Relaxed crystal structures

BaCdO2 (R-3m), relaxed in r2SCAN+rVV10:
{"group": "R-3m", "cell": {"a": 4.053, "c": 19.572}, "sites": [["Cd", "3a", 0, 0, 0], ["Ba", "3b", 0, 0, 0.5], ["O", "6c", 0, 0, 0.0997]]}

KBiO2 (R-3m), relaxed in r2SCAN+rVV10:
{"group": "R-3m", "cell": {"a": 3.578, "c": 18.58}, "sites": [["K", "3a", 0, 0, 0], ["Bi", "3b", 0, 0, 0.5], ["O", "6c", 0, 0, 0.2351]]}

RaHgO2 (R-3m), relaxed in r2SCAN+rVV10:
{"group": "R-3m", "cell": {"a": 4.226, "c": 19.57}, "sites": [["Hg", "3a", 0, 0, 0], ["Ra", "3b", 0, 0, 0.5], ["O", "6c", 0, 0, 0.1002]]}

ScInO2 (R-3m), relaxed in r2SCAN+rVV10:
{"group": "R-3m", "cell": {"a": 3.147, "c": 19.802}, "sites": [["In", "3a", 0, 0, 0], ["Sc", "3b", 0, 0, 0.5], ["O", "6c", 0, 0, 0.113]]}
